Relaxed structures: P42/mnm RuO2(110) on Fm-3m VN(100)

2 cells of RuO2(110) on 5 of VN(100), with [1-10] along [01-3]; the film is strained by +4.2% and +2.6% in the plane and −1.5% along its normal. The learned potential PET-MAD placed the film on the substrate, for up to three pairs of terminations. DFT then relaxed up to 6 Å on each side of the interface, with the rest of the substrate held and the rest of the film rigid, and the same atoms of each slab alone.

The interface (30 N, 32 O, 16 Ru and 30 V atoms), relaxed in r2SCAN+rVV10:
108
Lattice="2.8987 5.7975 0 -5.7975 2.8987 0 0 0 38.4" pbc="T T F"
N -5.793 2.902 7.482
N -2.894 2.902 7.482
N 0.005 2.902 7.482
N -2.894 5.801 7.482
N 0.005 5.801 7.482
V -1.449 1.45 7.73
V -4.348 4.349 7.73
V -1.449 4.349 7.73
V 1.45 4.349 7.73
V -1.449 7.248 7.73
V -2.897 2.895 9.532
V 0.002 2.895 9.532
V -2.897 5.794 9.532
V 0.002 5.794 9.532
V -2.897 8.693 9.532
N -1.445 1.447 9.643
N -4.344 4.346 9.643
N -1.445 4.346 9.643
N 1.453 4.346 9.643
N -1.445 7.245 9.643
N 0 0 11.678
V -1.449 1.449 11.678
N -2.899 2.899 11.678
N 0 2.899 11.678
V -4.348 4.348 11.678
V -1.449 4.348 11.678
V 1.449 4.348 11.678
N -2.899 5.798 11.678
N 0 5.798 11.678
V -1.449 7.247 11.678
V 0.001 0.187 13.627
N 1.44 4.488 13.632
V -2.893 2.707 13.668
V 0.144 2.936 13.731
N -1.438 4.351 13.653
V -3.095 5.818 13.743
V -0.052 5.982 13.665
N -1.588 7.262 13.651
N -1.382 1.509 13.786
N -4.29 4.3 13.758
V -1.279 4.276 15.643
V 1.46 4.252 15.609
V -1.347 7.27 15.643
N -2.843 5.762 15.714
N 0.057 5.808 15.689
N -5.776 2.894 15.798
N -2.864 2.922 15.794
N 0.015 2.865 15.824
V -4.42 4.409 15.869
V -1.422 1.397 16.004
N -1.431 4.356 17.625
N 1.506 4.402 17.578
V -2.95 2.773 17.75
V -2.759 5.783 17.72
V 0.032 5.867 17.663
N -1.413 7.266 17.652
V -0.142 0.187 17.903
N -4.299 4.333 17.974
N -1.427 1.615 18.095
V 0.154 3.29 18.447
O 0.002 5.004 19.401
O -2.947 6.295 19.436
O 2.403 6.013 20.019
O 0.445 2.551 20.208
Ru -4.318 3.579 20.246
Ru -1.545 2.106 20.299
O -0.611 7.474 20.392
O -2.334 3.965 20.46
Ru 1.483 4.295 20.541
Ru -1.464 5.706 20.584
O 0.044 5.04 21.69
O -2.909 6.472 21.699
O -4.363 3.535 22.23
O -1.451 2.104 22.26
Ru 0.003 1.383 23.462
Ru -2.899 2.828 23.473
O 0.893 3.157 23.53
O -2.003 4.604 23.531
O 2.022 5.407 23.545
Ru 0.012 5.002 23.57
Ru -2.886 6.46 23.575
O -0.88 6.856 23.557
O -1.447 2.104 24.715
O -4.346 3.554 24.715
O 0.001 5.003 25.442
O -2.897 6.452 25.442
Ru -1.447 2.106 26.646
O 0.556 2.491 26.634
Ru -4.346 3.555 26.646
O -2.342 3.941 26.634
Ru 1.452 4.279 26.627
Ru -1.446 5.729 26.627
O 2.345 6.068 26.634
O -0.554 7.518 26.634
O 0.002 5.004 27.807
O -2.897 6.454 27.807
O -1.448 2.108 28.567
O -4.346 3.557 28.567
Ru 0.005 5.007 29.666
Ru -2.894 6.456 29.666
Ru 0 1.387 29.835
Ru -2.899 2.837 29.835
O 0.91 3.197 29.808
O -1.989 4.647 29.808
O 1.998 5.368 29.808
O -0.901 6.817 29.808
O -1.45 2.114 30.87
O -4.349 3.563 30.87

The slab of Fm-3m VN(100) alone (30 N and 30 V atoms), relaxed in r2SCAN+rVV10:
60
Lattice="2.8987 5.7975 0 -5.7975 2.8987 0 0 0 24" pbc="T T F"
N -5.793 2.902 6.777
N -2.894 2.902 6.777
N 0.005 2.902 6.777
N -2.894 5.801 6.777
N 0.005 5.801 6.777
V -1.449 1.45 7.025
V -4.348 4.349 7.025
V -1.449 4.349 7.025
V 1.45 4.349 7.025
V -1.449 7.248 7.025
V -2.897 2.895 8.827
V 0.002 2.895 8.827
V -2.897 5.794 8.827
V 0.002 5.794 8.827
V -2.897 8.693 8.827
N -1.445 1.447 8.938
N -4.344 4.346 8.938
N -1.445 4.346 8.938
N 1.453 4.346 8.938
N -1.445 7.245 8.938
N 0 0 10.973
V -1.449 1.449 10.973
N -2.899 2.899 10.973
N 0 2.899 10.973
V -4.348 4.348 10.973
V -1.449 4.348 10.973
V 1.449 4.348 10.973
N -2.899 5.798 10.973
N 0 5.798 10.973
V -1.449 7.247 10.973
V -0.022 0.132 12.946
V -0.009 2.71 12.939
V -2.993 2.956 12.917
V -2.698 5.796 12.918
V -0.162 5.757 12.909
N -1.554 1.431 13.05
N 1.446 4.357 12.983
N -1.471 7.326 13.032
N -1.435 4.244 13.055
N -4.291 4.408 13.056
N -5.732 2.91 15.046
N -0.024 5.73 15.015
N -2.915 5.863 15.005
N -2.906 2.864 15.084
N -0.031 2.893 15.082
V 1.443 4.408 15.076
V -1.47 1.37 15.161
V -4.287 4.403 15.189
V -1.572 4.357 15.181
V -1.36 7.177 15.169
V 0.035 2.838 16.982
V -2.881 2.956 17.006
V -2.912 5.716 16.951
V 0.027 5.819 16.961
V 2.787 5.834 16.951
N 1.455 4.322 17.187
N -1.404 4.351 17.248
N -1.482 7.245 17.157
N -1.486 1.48 17.286
N -4.361 4.303 17.285

The strained slab of P42/mnm RuO2(110) alone (32 O and 16 Ru atoms), relaxed in r2SCAN+rVV10:
48
Lattice="2.8987 5.7975 0 -5.7975 2.8987 0 0 0 25.6" pbc="T T F"
O -0.041 4.973 7.026
O -2.94 6.423 7.026
O 0.505 2.44 8.105
O -2.393 3.889 8.105
Ru 1.408 4.249 8.052
Ru -1.49 5.698 8.052
O 2.313 6.056 8.104
O -0.586 7.505 8.104
Ru -1.489 2.074 8.234
Ru -4.388 3.523 8.234
O -0.042 4.972 9.328
O -2.94 6.422 9.328
O -1.491 2.072 10.082
O -4.389 3.521 10.082
O 0.851 3.132 11.237
O -2.048 4.581 11.236
Ru -0.042 4.97 11.233
O 1.965 5.359 11.237
Ru -2.941 6.419 11.233
O -0.934 6.808 11.237
Ru -0.041 1.346 11.253
Ru -2.94 2.796 11.253
O -1.491 2.071 12.437
O -4.389 3.52 12.437
O -0.042 4.969 13.163
O -2.941 6.418 13.163
Ru 1.409 4.246 14.348
Ru -1.49 5.695 14.348
Ru -1.491 2.072 14.368
O 0.513 2.458 14.356
Ru -4.389 3.522 14.368
O -2.386 3.907 14.356
O 2.301 6.035 14.355
O -0.598 7.484 14.355
O -0.042 4.971 15.528
O -2.941 6.42 15.528
O -1.491 2.074 16.288
O -4.39 3.524 16.288
Ru -0.038 4.973 17.387
Ru -2.937 6.422 17.387
O 0.866 3.163 17.53
O -2.032 4.613 17.53
O 1.955 5.334 17.53
O -0.944 6.783 17.53
Ru -0.044 1.354 17.556
Ru -2.942 2.803 17.556
O -1.494 2.08 18.591
O -4.392 3.529 18.591
